Relaxed point defects in HfZr3O8 (P-1)

Each is one defect in a periodic cell, named by the atoms that it adds and removes. Nearby atoms may have rearranged, and its site needn't be the most stable one. Unless it was free, the lattice is the bulk crystal's, which may come from another functional.

O in place of one Zr atom (Hf8O65Zr23, charge -3, atomic moments summing to 0.9 μB), loosely relaxed in r2SCAN:
96
Lattice="1.7818 10.4933 -0.0009 -9.3969 5.286 0.0016 -0.8749 -5.2375 10.4302" pbc="T T T"
Zr -3.344 3.746 0.23
Zr -7.622 9.043 0.189
Zr -2.47 8.991 0.206
Zr -6.727 14.255 0.218
O -6.925 7.061 0.785
O -6.007 12.32 0.833
O -2.61 1.838 0.89
O -1.733 7.083 0.877
O -0.244 0.142 1.243
O 0.208 2.779 1.244
O -4.49 5.388 1.232
O 0.659 5.395 1.205
O -3.563 10.659 1.245
O -4.919 2.76 1.349
O -4.068 7.996 1.312
O 1.089 7.992 1.37
O -2.161 4.47 1.712
O -6.457 9.718 1.731
O -1.275 9.716 1.723
O -7.375 4.438 1.795
Hf -3.795 1.109 2.397
Hf -8.088 6.411 2.353
Hf -2.921 6.36 2.387
Hf -7.2 11.628 2.416
Zr -5.601 4.194 2.802
Zr -4.723 9.403 2.845
Zr 0.456 9.428 2.847
Zr -0.385 4.176 2.855
O -6.308 6.165 3.308
O -5.418 11.405 3.409
O -2.1 0.83 3.491
O -1.263 6.066 3.508
O -8.831 7.756 3.696
O -4.455 2.53 3.848
O -3.457 7.777 3.812
O -8.316 10.572 3.814
O -9.128 5.205 3.927
O -4.049 5.182 3.921
O -3.105 10.427 3.931
O -7.759 13.092 3.868
O -1.655 3.491 4.339
O -0.714 8.675 4.33
O -6.727 3.526 4.392
O -5.731 8.727 4.353
Zr -6.048 1.546 4.975
Zr -0.808 1.622 4.997
Zr 0.043 6.73 4.975
Zr -5.294 6.872 4.962
Zr -8.486 3.807 5.433
Zr -3.38 3.766 5.414
Zr -2.468 8.953 5.39
O -7.025 6.63 5.877
O -7.803 1.786 6.028
O -2.668 1.834 6.037
O -1.724 7.062 6.076
O -0.688 -2.46 6.529
O -5.396 0.122 6.477
O -0.267 0.082 6.456
O -4.503 5.376 6.491
O -4.981 2.775 6.552
O 0.556 5.483 6.602
O -4.023 8.016 6.552
O 0.007 2.634 6.675
O -6.352 9.699 6.779
O -3.052 -0.799 6.92
O -2.168 4.441 6.94
O -7.386 4.335 7.076
O -6.579 8.495 7.402
Zr -8.075 6.441 7.546
Zr -3.797 1.132 7.554
Zr -9.033 1.196 7.56
Zr -2.912 6.351 7.572
Hf -1.334 -1.054 7.997
Hf -5.601 4.197 8.016
Hf -0.394 4.156 7.957
Hf -4.623 9.403 8.05
O -7.228 0.804 8.608
O -2.092 0.819 8.677
O -6.315 6.122 8.658
O -1.217 6.053 8.725
O -4.463 2.531 9.049
O -9.617 2.59 9.019
O -4.9 -0.109 9.137
O -9.174 5.197 9.118
O -8.688 7.832 9.131
O -3.565 7.778 9.066
O -8.222 10.426 9.136
O -4.032 5.14 9.152
O -2.528 -1.791 9.503
O -1.627 3.462 9.518
O -6.741 3.485 9.566
O -5.776 8.823 9.686
Zr -1.785 -3.701 10.18
Zr -6.053 1.55 10.168
Zr -0.883 1.564 10.181
Zr -5.146 6.801 10.215

O in place of one Zr atom (Hf8O65Zr23, charge -5, atomic moments summing to 0.9 μB), loosely relaxed in r2SCAN:
96
Lattice="1.7818 10.4933 -0.0009 -9.3969 5.286 0.0016 -0.8749 -5.2375 10.4302" pbc="T T T"
Zr -3.349 3.737 0.237
Zr -7.621 9.031 0.178
Zr -2.456 8.99 0.224
Zr -6.706 14.303 0.287
O -6.901 7.062 0.807
O -2.576 1.849 0.929
O -1.716 7.08 0.899
O -6.003 12.379 0.883
O 0.654 5.419 1.214
O -0.175 0.194 1.339
O 0.245 2.818 1.288
O -4.516 5.382 1.292
O -4.015 7.996 1.328
O -3.575 10.629 1.269
O -4.902 2.726 1.39
O 1.09 8.028 1.381
O -2.134 4.468 1.707
O -1.234 9.738 1.701
O -6.436 9.8 1.662
O -7.286 4.506 1.799
Hf -3.791 1.101 2.414
Hf -2.931 6.328 2.421
Hf -7.227 11.647 2.41
Hf -7.942 6.463 2.47
Zr -4.757 9.401 2.843
Zr -5.554 4.1 2.889
Zr -0.395 4.168 2.89
Zr 0.456 9.444 2.892
O -6.223 7.838 3.263
O -5.421 11.414 3.345
O -2.099 0.832 3.515
O -1.262 6.056 3.524
O -6.431 5.838 3.755
O -8.9 7.726 3.75
O -3.462 7.707 3.84
O -8.311 10.564 3.825
O -4.472 2.472 3.904
O -3.962 5.065 3.857
O -3.003 10.425 3.878
O -7.791 13.084 3.879
O -9.134 5.18 3.992
O -0.761 8.682 4.339
O -6.774 3.378 4.37
O -1.669 3.491 4.377
O -5.045 9.295 4.847
Zr -6.099 1.41 4.976
Zr -0.854 1.599 5.038
Zr 0.008 6.744 5.011
Zr -5.368 7.21 5.092
Zr -3.405 3.778 5.441
Zr -2.597 8.966 5.394
Zr -8.495 3.76 5.453
O -7.798 1.784 6.059
O -2.688 1.831 6.062
O -1.766 7.075 6.087
O -6.95 7.102 6.162
O -0.693 -2.474 6.528
O -5.36 0.147 6.545
O -0.258 0.074 6.493
O -4.521 5.412 6.468
O -4.995 2.779 6.58
O 0.477 5.484 6.617
O -0.069 2.614 6.733
O -4.036 7.987 6.715
O -3.064 -0.815 6.928
O -2.2 4.442 6.985
O -7.32 4.462 6.977
O -6.457 9.683 7.216
Zr -8.957 1.014 7.562
Zr -3.8 1.127 7.587
Zr -2.916 6.359 7.619
Zr -8.109 6.454 7.595
Hf -1.348 -1.102 7.997
Hf -5.586 4.217 8.011
Hf -0.403 4.17 7.981
Hf -4.741 9.467 8.077
O -2.078 0.801 8.693
O -7.155 0.914 8.69
O -6.332 6.118 8.713
O -1.225 6.06 8.775
O -9.608 2.555 9.04
O -4.43 2.554 9.075
O -9.181 5.171 9.133
O -4.874 -0.08 9.202
O -4.038 5.144 9.165
O -8.661 7.835 9.15
O -3.556 7.763 9.165
O -8.286 10.424 9.231
O -2.521 -1.795 9.526
O -6.732 3.503 9.548
O -1.626 3.45 9.53
O -5.804 8.782 9.686
Zr -1.742 -3.698 10.23
Zr -6.002 1.569 10.218
Zr -0.889 1.559 10.189
Zr -5.157 6.806 10.235

Hf in place of one O atom (Hf9O63Zr24, charge +2), loosely relaxed in r2SCAN:
96
Lattice="1.7818 10.4933 -0.0009 -9.3969 5.286 0.0016 -0.8749 -5.2375 10.4302" pbc="T T T"
Zr -3.377 3.767 0.212
Zr -7.618 8.984 0.221
Zr -2.499 8.996 0.185
Zr -6.712 14.266 0.191
O -5.964 12.373 0.831
O -2.654 1.85 0.866
O -6.879 7.096 0.901
O -1.728 7.093 0.897
O -0.237 0.125 1.238
O -3.607 10.646 1.239
O 0.203 2.721 1.341
O -4.968 2.778 1.322
O -4.475 5.418 1.28
O 0.668 5.366 1.282
O -4.032 8.003 1.329
O 1.118 7.985 1.418
O -7.306 4.493 1.718
O -2.192 4.474 1.746
O -6.392 9.75 1.69
O -1.306 9.762 1.677
Hf -7.151 11.639 2.225
Hf -3.849 1.161 2.352
Hf -8.066 6.347 2.362
Hf -2.904 6.369 2.391
Zr 0.368 9.457 2.748
Zr -0.471 4.113 2.809
Zr -5.58 4.233 2.811
Zr -4.643 9.429 2.751
O -2.117 0.865 3.418
O -1.147 6.069 3.446
O -5.36 11.375 3.375
O -6.356 6.153 3.489
O -4.367 2.626 3.804
O -8.785 7.692 3.836
O -9.203 5.07 3.918
O -3.57 7.817 3.851
O -3.068 10.453 3.912
O -3.991 5.23 3.953
O -7.599 12.63 4.079
O -0.654 8.696 4.328
O -6.755 3.504 4.356
O -1.569 3.463 4.404
O -5.926 8.877 4.368
Zr -0.988 1.442 4.996
Zr -5.862 1.716 5.015
Zr -5.136 6.822 5.019
Zr -0.079 6.752 5.013
Hf -6.512 10.802 5.014
Zr -3.314 3.807 5.429
Zr -7.871 8.691 5.448
Zr -2.46 9.036 5.413
Zr -8.509 3.764 5.474
O -2.703 1.797 6.022
O -6.891 6.998 6.126
O -1.774 7.093 6.061
O -7.651 1.905 6.253
O 0.813 5.336 6.339
O -0.264 0.064 6.483
O -5.382 0.167 6.468
O -4.494 5.42 6.485
O -4.06 8.059 6.537
O -0.699 -2.519 6.606
O -4.898 2.838 6.575
O 0.032 2.648 6.696
O -6.356 9.756 6.844
O -3.057 -0.806 6.946
O -2.133 4.475 6.945
O -7.32 4.447 6.98
Zr -3.801 1.127 7.622
Zr -2.918 6.396 7.606
Zr -8.975 1.162 7.727
Zr -8.101 6.324 7.68
Hf -1.356 -1.099 8.04
Hf -5.596 4.197 8.048
Hf -4.688 9.453 8.023
Hf -0.48 4.149 8.087
O -2.071 0.827 8.682
O -6.348 6.055 8.721
O -1.167 6.08 8.663
O -7.244 0.799 8.75
O -4.914 -0.077 9.146
O -9.636 2.585 9.127
O -4.46 2.556 9.079
O -4.008 5.17 9.134
O -8.714 7.798 9.15
O -3.565 7.816 9.06
O -8.288 10.41 9.132
O -9.188 5.156 9.168
O -2.537 -1.772 9.549
O -6.778 3.452 9.53
O -1.629 3.453 9.548
O -5.902 8.714 9.473
Zr -1.814 -3.688 10.224
Zr -0.917 1.524 10.215
Zr -6.035 1.561 10.212
Zr -5.121 6.826 10.169

Hf in place of one O atom (Hf9O63Zr24, charge +4), loosely relaxed in r2SCAN:
96
Lattice="1.7818 10.4933 -0.0009 -9.3969 5.286 0.0016 -0.8749 -5.2375 10.4302" pbc="T T T"
Zr -3.387 3.775 0.196
Zr -7.609 8.982 0.242
Zr -2.513 8.997 0.178
Zr -6.707 14.285 0.182
O -2.661 1.859 0.848
O -5.951 12.401 0.838
O -6.876 7.097 0.909
O -1.734 7.087 0.898
O -0.235 0.126 1.232
O -3.627 10.652 1.247
O -4.97 2.782 1.32
O -4.463 5.424 1.274
O 0.668 5.368 1.301
O -4.04 8.002 1.327
O 0.211 2.718 1.379
O 1.117 7.992 1.407
O -7.298 4.504 1.713
O -6.388 9.782 1.719
O -1.327 9.767 1.674
O -2.202 4.454 1.766
Hf -7.155 11.669 2.176
Hf -3.846 1.168 2.323
Hf -8.063 6.339 2.375
Hf -2.904 6.372 2.39
Zr -4.617 9.417 2.745
Zr 0.35 9.46 2.723
Zr -0.508 4.105 2.796
Zr -5.574 4.244 2.807
O -2.106 0.877 3.385
O -6.357 6.148 3.516
O -1.127 6.051 3.451
O -5.367 11.371 3.457
O -4.336 2.637 3.8
O -3.569 7.826 3.845
O -9.209 5.038 3.907
O -8.759 7.667 3.901
O -3.053 10.48 3.91
O -3.978 5.24 3.957
O -7.618 12.533 4.063
O -6.728 3.472 4.344
O -0.634 8.691 4.336
O -1.534 3.461 4.437
O -5.937 8.897 4.366
Hf -6.526 10.8 4.939
Zr -1.031 1.397 4.997
Zr -5.721 1.734 5.021
Zr -0.101 6.75 5.036
Zr -5.115 6.828 5.017
Zr -3.285 3.838 5.434
Zr -2.447 9.042 5.418
Zr -8.491 3.758 5.451
Zr -7.937 8.606 5.516
O -2.737 1.786 6
O -7.669 1.831 6.125
O -1.781 7.099 6.067
O -6.878 7.04 6.168
O 0.77 5.308 6.363
O -0.26 0.048 6.479
O -5.371 0.182 6.454
O -4.491 5.434 6.488
O -4.06 8.076 6.53
O -0.66 -2.538 6.608
O -4.896 2.85 6.566
O 0.02 2.615 6.703
O -6.37 9.793 6.767
O -3.052 -0.81 6.951
O -7.315 4.428 6.964
O -2.136 4.476 6.963
Zr -3.792 1.124 7.644
Zr -2.925 6.408 7.621
Zr -8.113 6.291 7.716
Zr -9.005 1.168 7.754
Hf -1.351 -1.102 8.04
Hf -4.696 9.461 7.999
Hf -5.594 4.204 8.057
Hf -0.5 4.158 8.112
O -7.254 0.829 8.696
O -2.058 0.83 8.669
O -6.359 6.044 8.734
O -1.167 6.082 8.673
O -4.937 -0.07 9.13
O -9.627 2.579 9.143
O -4.466 2.561 9.077
O -4.011 5.183 9.137
O -8.721 7.804 9.15
O -3.57 7.833 9.056
O -8.282 10.423 9.119
O -9.189 5.149 9.184
O -5.912 8.727 9.442
O -6.782 3.458 9.541
O -2.526 -1.756 9.561
O -1.64 3.451 9.562
Zr -1.819 -3.68 10.235
Zr -0.927 1.527 10.219
Zr -6.045 1.563 10.207
Zr -5.116 6.838 10.162

Hf in place of one O atom (Hf9O63Zr24, charge +6), loosely relaxed in r2SCAN:
96
Lattice="1.7818 10.4933 -0.0009 -9.3969 5.286 0.0016 -0.8749 -5.2375 10.4302" pbc="T T T"
Zr -3.387 3.815 0.232
Zr -7.604 9.011 0.234
Zr -2.362 9.064 0.237
Zr -6.973 13.687 0.184
O -2.642 1.899 0.916
O -1.818 7.058 0.868
O -6.738 6.991 0.976
O -5.919 12.25 1.038
O 0.649 5.276 1.285
O -4.483 5.415 1.297
O -3.506 10.662 1.318
O 0.247 2.575 1.387
O -4.933 2.797 1.378
O -8.566 4.961 1.41
O 0.983 7.825 1.45
O -3.984 8.068 1.367
O -2.173 4.479 1.719
O -1.097 9.791 1.669
O -6.448 9.66 1.788
Hf -3.745 1.109 2.448
Hf -2.889 6.382 2.451
Hf -7.217 11.513 2.532
Hf -8.02 6.511 2.693
Zr -0.477 4.14 2.835
Zr -5.377 4.15 2.916
Zr -4.704 9.43 2.868
Zr 0.464 9.358 2.932
O -2.009 0.825 3.474
O -6.3 5.997 3.466
O -1.183 6.079 3.47
O -5.477 11.278 3.56
O -4.375 2.546 3.891
O -3.569 7.784 3.884
O -3.069 10.439 3.944
O -7.793 13.037 3.937
O -9.105 5.246 3.958
O -3.949 5.176 3.983
O -8.724 7.866 3.97
O -8.282 10.42 3.988
O -6.786 3.449 4.18
O -0.75 8.684 4.329
O -1.643 3.474 4.368
O -5.915 8.672 4.353
Zr -5.986 1.566 4.958
Zr -5.137 6.816 5.041
Zr -0.049 6.771 5.012
Zr -0.925 1.579 5.057
Zr -8.448 3.8 5.405
Zr -2.5 8.994 5.424
Zr -3.337 3.771 5.5
Zr -7.611 9.011 5.497
O -7.707 1.907 6.037
O -2.626 1.862 6.108
O -6.888 7.081 6.091
O -1.747 7.096 6.109
O -5.444 0.129 6.507
O -0.243 0.113 6.477
O -4.507 5.409 6.533
O 0.654 5.383 6.53
O -0.664 -2.469 6.601
O -4.973 2.795 6.569
O 0.209 2.762 6.622
O -4.076 8.038 6.582
O -3.077 -0.735 6.874
O -7.265 4.468 6.951
O -2.177 4.473 6.997
O -6.407 9.739 7.037
Zr -8.924 1.21 7.37
Zr -3.846 1.164 7.565
Zr -8.04 6.329 7.59
Zr -2.947 6.404 7.618
Hf -1.396 -0.994 7.905
Hf -0.511 4.136 8.045
Hf -4.632 9.464 8.016
Hf -5.563 4.238 8.063
O -2.124 0.805 8.653
O -7.144 0.899 8.712
O -1.218 6.051 8.694
O -6.338 6.172 8.783
O -4.344 2.651 9.048
O -8.82 7.61 9.097
O -3.65 7.872 9.113
O -4.864 -0.019 9.169
O -9.232 5.004 9.151
O -4.002 5.218 9.205
O -9.379 2.178 9.265
O -8.405 10.265 9.363
O -2.463 -1.816 9.478
O -1.581 3.396 9.577
O -6.709 3.482 9.601
O -5.927 9.055 9.829
Zr -1.963 -3.614 10.161
Hf -8.442 0.481 10.155
Zr -1.042 1.373 10.233
Zr -5.7 1.731 10.262
Zr -5.049 6.771 10.302

Hf in place of one O atom (Hf9O63Zr24, charge -2), loosely relaxed in r2SCAN:
96
Lattice="1.7818 10.4933 -0.0009 -9.3969 5.286 0.0016 -0.8749 -5.2375 10.4302" pbc="T T T"
Zr -7.587 9.035 0.05
Zr -3.372 3.775 0.236
Zr -2.434 9.008 0.203
Zr -6.726 14.294 0.201
O -2.584 1.879 0.945
O -1.694 7.088 0.895
O -5.893 12.502 0.91
O -6.757 7.273 1.077
O -0.281 0.097 1.278
O -4.533 5.443 1.294
O -3.968 8.034 1.321
O 1.097 7.981 1.329
O -3.482 10.706 1.26
O 0.307 2.736 1.422
O -4.92 2.798 1.353
O 0.825 5.306 1.361
O -6.105 9.97 1.364
O -7.268 4.552 1.663
O -2.22 4.553 1.677
O -1.271 9.721 1.73
Hf -3.772 1.151 2.411
Hf -8.152 6.281 2.438
Hf -2.933 6.4 2.377
Hf -7.07 11.724 2.36
Hf -7.39 8.904 2.719
Zr -5.588 4.206 2.839
Zr -4.588 9.491 2.755
Zr 0.405 9.342 2.854
Zr -0.602 4.233 3.022
O -1.222 6.181 3.441
O -2.092 0.791 3.498
O -5.382 11.373 3.465
O -6.408 6.079 3.562
O -4.463 2.553 3.865
O -9.182 5.097 3.948
O -3.568 7.789 3.867
O -7.834 12.948 3.887
O -4.019 5.2 3.951
O -8.764 7.721 3.969
O -3.043 10.444 3.972
O -6.802 3.464 4.315
O -0.767 8.686 4.348
O -5.916 8.777 4.302
O -1.813 3.343 4.378
Zr -0.946 1.516 5.038
Zr -6.019 1.563 4.998
Zr -0.014 6.68 5.031
Zr -5.177 6.848 4.998
Zr -2.467 8.989 5.44
Zr -8.516 3.743 5.459
Zr -3.419 3.747 5.484
Zr -7.746 9.051 5.527
O -2.71 1.787 6.111
O -7.719 1.889 6.118
O -6.905 7.13 6.116
O -1.75 7.064 6.122
O -5.399 0.141 6.514
O -0.275 0.092 6.5
O -4.523 5.422 6.499
O -0.693 -2.496 6.581
O 0.046 2.707 6.642
O -5 2.788 6.59
O 0.656 5.363 6.622
O -4.076 8.037 6.565
O -7.3 4.52 6.92
O -6.382 9.784 6.946
O -3.07 -0.818 6.973
O -2.185 4.445 6.994
Zr -3.829 1.12 7.648
Zr -8.94 1.156 7.601
Zr -8.081 6.416 7.602
Zr -2.915 6.379 7.623
Hf -1.361 -1.077 8.03
Hf -5.589 4.21 8.025
Hf -4.712 9.453 8.036
Hf -0.452 4.18 8.075
O -2.105 0.808 8.729
O -6.369 6.062 8.744
O -7.261 0.801 8.798
O -1.217 6.052 8.774
O -4.438 2.548 9.103
O -9.615 2.589 9.075
O -9.214 5.235 9.119
O -8.687 7.831 9.115
O -3.569 7.79 9.087
O -4.929 -0.088 9.177
O -4.038 5.149 9.153
O -8.275 10.46 9.187
O -6.784 3.38 9.389
O -2.523 -1.795 9.546
O -5.893 8.706 9.491
O -1.604 3.419 9.558
Zr -6.041 1.581 10.235
Zr -5.137 6.824 10.208
Zr -1.752 -3.67 10.258
Zr -0.862 1.521 10.252

Hf in place of one O atom (Hf9O63Zr24, charge +3, atomic moments summing to 0.9 μB), loosely relaxed in r2SCAN:
96
Lattice="1.7818 10.4933 -0.0009 -9.3969 5.286 0.0016 -0.8749 -5.2375 10.4302" pbc="T T T"
Zr -3.375 3.775 0.205
Zr -7.609 8.988 0.235
Zr -2.504 9 0.183
Zr -6.709 14.275 0.187
O -2.652 1.856 0.852
O -6.873 7.1 0.906
O -1.734 7.094 0.893
O -5.951 12.392 0.851
O -0.235 0.125 1.231
O -4.961 2.783 1.327
O -4.469 5.423 1.277
O 0.668 5.374 1.287
O -4.037 8.01 1.33
O -3.618 10.654 1.252
O 0.211 2.725 1.357
O 1.112 7.991 1.405
O -7.301 4.501 1.715
O -6.386 9.78 1.705
O -1.312 9.766 1.675
O -2.192 4.47 1.752
Hf -7.168 11.665 2.206
Hf -3.836 1.164 2.331
Hf -8.067 6.345 2.367
Hf -2.905 6.373 2.388
Zr 0.365 9.454 2.741
Zr -0.478 4.11 2.81
Zr -5.578 4.242 2.809
Zr -4.635 9.428 2.76
O -2.108 0.87 3.402
O -1.15 6.064 3.447
O -6.357 6.15 3.499
O -5.39 11.36 3.474
O -4.354 2.625 3.809
O -3.571 7.83 3.848
O -9.202 5.052 3.91
O -8.792 7.668 3.86
O -3.061 10.481 3.912
O -3.986 5.236 3.956
O -7.629 12.628 4.055
O -6.731 3.481 4.349
O -0.656 8.703 4.33
O -1.558 3.465 4.418
O -5.947 8.876 4.36
Zr -1.006 1.419 5
Zr -5.767 1.717 5.012
Zr -5.126 6.824 5.018
Zr -0.097 6.76 5.011
Hf -6.61 10.786 4.97
Zr -3.294 3.828 5.436
Zr -2.456 9.039 5.42
Zr -8.5 3.754 5.452
Zr -7.89 8.609 5.481
O -2.722 1.796 6.013
O -7.67 1.832 6.14
O -1.781 7.098 6.065
O -6.872 6.979 6.155
O 0.807 5.328 6.322
O -0.261 0.05 6.477
O -5.374 0.179 6.457
O -4.488 5.425 6.491
O -4.061 8.069 6.536
O -0.668 -2.531 6.611
O -4.908 2.839 6.561
O 0.018 2.621 6.71
O -6.361 9.779 6.82
O -3.053 -0.808 6.948
O -7.324 4.413 6.982
O -2.132 4.477 6.956
Zr -3.794 1.125 7.635
Zr -2.919 6.405 7.619
Zr -8.984 1.166 7.744
Zr -8.108 6.301 7.698
Hf -1.348 -1.104 8.037
Hf -4.695 9.46 8.011
Hf -0.483 4.147 8.095
Hf -5.595 4.202 8.054
O -7.241 0.828 8.719
O -2.063 0.827 8.673
O -6.355 6.046 8.734
O -1.158 6.081 8.663
O -4.924 -0.07 9.138
O -9.622 2.578 9.138
O -4.459 2.564 9.074
O -4.008 5.18 9.141
O -3.567 7.826 9.061
O -8.277 10.416 9.115
O -9.19 5.15 9.176
O -8.713 7.797 9.153
O -6.774 3.459 9.543
O -5.903 8.724 9.465
O -2.527 -1.765 9.551
O -1.632 3.454 9.551
Zr -1.811 -3.683 10.225
Zr -0.922 1.526 10.213
Zr -6.034 1.567 10.212
Zr -5.117 6.834 10.169

Hf in place of one O atom (Hf9O63Zr24, charge +1, atomic moments summing to 0.8 μB), loosely relaxed in r2SCAN:
96
Lattice="1.7818 10.4933 -0.0009 -9.3969 5.286 0.0016 -0.8749 -5.2375 10.4302" pbc="T T T"
Zr -3.375 3.771 0.22
Zr -7.621 8.984 0.223
Zr -2.506 9.002 0.2
Zr -6.705 14.275 0.18
O -5.972 12.378 0.795
O -2.652 1.85 0.867
O -6.88 7.098 0.908
O -1.736 7.098 0.9
O -0.233 0.131 1.238
O -3.604 10.652 1.238
O 0.198 2.727 1.344
O -4.969 2.78 1.318
O -4.486 5.419 1.29
O 0.655 5.372 1.272
O -4.041 8.015 1.35
O 1.115 7.998 1.399
O -7.311 4.489 1.719
O -2.194 4.484 1.745
O -6.395 9.765 1.67
O -1.295 9.762 1.677
Hf -7.154 11.654 2.203
Hf -3.853 1.161 2.361
Hf -8.072 6.351 2.367
Hf -2.919 6.379 2.398
Zr -0.466 4.128 2.822
Zr -5.587 4.213 2.827
Zr -4.672 9.457 2.792
Zr 0.375 9.454 2.757
O -5.372 11.433 3.318
O -2.107 0.865 3.416
O -1.168 6.077 3.448
O -6.369 6.131 3.497
O -4.364 2.616 3.801
O -8.782 7.704 3.836
O -9.196 5.083 3.919
O -3.572 7.827 3.866
O -3.042 10.445 3.904
O -3.999 5.231 3.951
O -7.608 12.677 4.042
O -0.654 8.694 4.325
O -5.99 8.835 4.333
O -6.749 3.501 4.369
O -1.579 3.465 4.402
Zr -0.976 1.451 4.999
Zr -5.893 1.646 5.022
Zr -0.056 6.739 5
Zr -5.15 6.832 5.01
Hf -6.566 10.852 4.981
Zr -3.338 3.792 5.425
Zr -2.454 9.032 5.422
Zr -8.497 3.764 5.471
Zr -7.845 8.678 5.463
O -2.694 1.793 6.024
O -1.762 7.089 6.062
O -7.657 1.908 6.249
O -6.868 6.992 6.164
O 0.805 5.299 6.343
O -0.257 0.055 6.483
O -5.32 0.155 6.518
O -4.497 5.416 6.482
O -4.059 8.057 6.535
O -0.695 -2.527 6.6
O -4.898 2.827 6.589
O 0.017 2.625 6.702
O -6.337 9.771 6.845
O -3.029 -0.813 6.946
O -2.141 4.468 6.938
O -7.319 4.442 6.989
Zr -3.791 1.131 7.626
Zr -2.919 6.393 7.593
Zr -8.97 1.146 7.71
Zr -8.103 6.318 7.687
Hf -1.345 -1.109 8.039
Hf -5.589 4.19 8.049
Hf -4.678 9.463 8.014
Hf -0.48 4.144 8.071
O -2.059 0.817 8.687
O -6.345 6.049 8.723
O -1.169 6.077 8.66
O -7.24 0.803 8.761
O -9.634 2.576 9.126
O -4.456 2.556 9.094
O -4.005 5.168 9.133
O -8.715 7.798 9.146
O -3.556 7.815 9.055
O -8.292 10.406 9.13
O -4.904 -0.073 9.165
O -9.18 5.153 9.171
O -6.778 3.45 9.533
O -1.636 3.455 9.542
O -5.891 8.72 9.469
O -2.534 -1.774 9.551
Zr -1.815 -3.691 10.22
Zr -0.923 1.533 10.213
Zr -6.03 1.562 10.22
Zr -5.113 6.826 10.163

Hf in place of one O atom (Hf9O63Zr24, charge +5, atomic moments summing to 0.8 μB), loosely relaxed in r2SCAN:
96
Lattice="1.7818 10.4933 -0.0009 -9.3969 5.286 0.0016 -0.8749 -5.2375 10.4302" pbc="T T T"
Zr -3.358 3.793 0.228
Zr -7.606 8.994 0.237
Zr -2.372 9.071 0.233
Zr -6.996 13.773 0.156
O -1.823 7.047 0.842
O -2.62 1.87 0.909
O -6.75 6.987 1.001
O -5.916 12.326 1.066
O 0.658 5.286 1.278
O -4.488 5.408 1.294
O -3.522 10.677 1.314
O 0.237 2.647 1.418
O -4.9 2.793 1.389
O -8.9 5.152 1.363
O -3.986 8.068 1.36
O 0.956 7.83 1.472
O -2.18 4.476 1.735
O -1.143 9.769 1.709
O -6.431 9.688 1.765
Hf -3.745 1.111 2.441
Hf -2.889 6.389 2.432
Hf -7.209 11.541 2.499
Hf -8.061 6.533 2.672
Zr -0.472 4.155 2.841
Zr -5.365 4.144 2.924
Zr -4.701 9.439 2.857
Zr 0.487 9.371 2.91
O -1.994 0.847 3.458
O -6.332 5.966 3.459
O -1.182 6.104 3.458
O -5.477 11.278 3.563
O -4.375 2.54 3.904
O -3.568 7.782 3.877
O -3.071 10.437 3.949
O -7.783 13.043 3.942
O -9.088 5.236 3.979
O -3.951 5.176 3.983
O -8.725 7.872 3.973
O -8.273 10.429 3.972
O -6.786 3.436 4.191
O -5.915 8.664 4.336
O -1.635 3.485 4.384
O -0.724 8.708 4.35
Zr -6.002 1.557 4.973
Zr -5.149 6.81 5.026
Zr -0.037 6.778 5.001
Zr -0.92 1.569 5.057
Zr -8.452 3.781 5.424
Zr -2.487 8.986 5.421
Zr -3.338 3.763 5.502
Zr -7.605 9.012 5.485
O -2.631 1.844 6.1
O -7.722 1.883 6.065
O -6.891 7.075 6.08
O -1.744 7.08 6.098
O -5.432 0.122 6.511
O -0.249 0.1 6.484
O -4.508 5.404 6.526
O 0.646 5.366 6.496
O -0.669 -2.488 6.631
O -4.971 2.789 6.579
O 0.204 2.753 6.597
O -4.071 8.029 6.575
O -3.084 -0.759 6.908
O -7.262 4.467 6.952
O -2.192 4.456 7.012
O -6.397 9.718 7.028
Zr -8.951 1.176 7.426
Zr -3.838 1.156 7.577
Zr -8.044 6.332 7.592
Zr -2.941 6.399 7.623
Hf -1.393 -1.006 7.934
Hf -0.502 4.127 8.027
Hf -4.621 9.456 8.017
Hf -5.563 4.238 8.066
O -2.108 0.813 8.659
O -7.14 0.876 8.719
O -1.212 6.05 8.706
O -6.341 6.167 8.777
O -4.348 2.645 9.056
O -9.217 5.007 9.15
O -8.83 7.627 9.06
O -3.616 7.862 9.106
O -4.845 -0.027 9.173
O -4.01 5.221 9.204
O -8.341 10.291 9.176
O -9.358 2.177 9.305
O -2.421 -1.841 9.513
O -1.558 3.433 9.607
O -6.708 3.476 9.597
O -5.846 8.995 9.83
Zr -1.902 -3.669 10.183
Hf -8.432 0.386 10.187
Zr -1.005 1.394 10.242
Zr -5.728 1.721 10.257
Zr -5.082 6.809 10.301
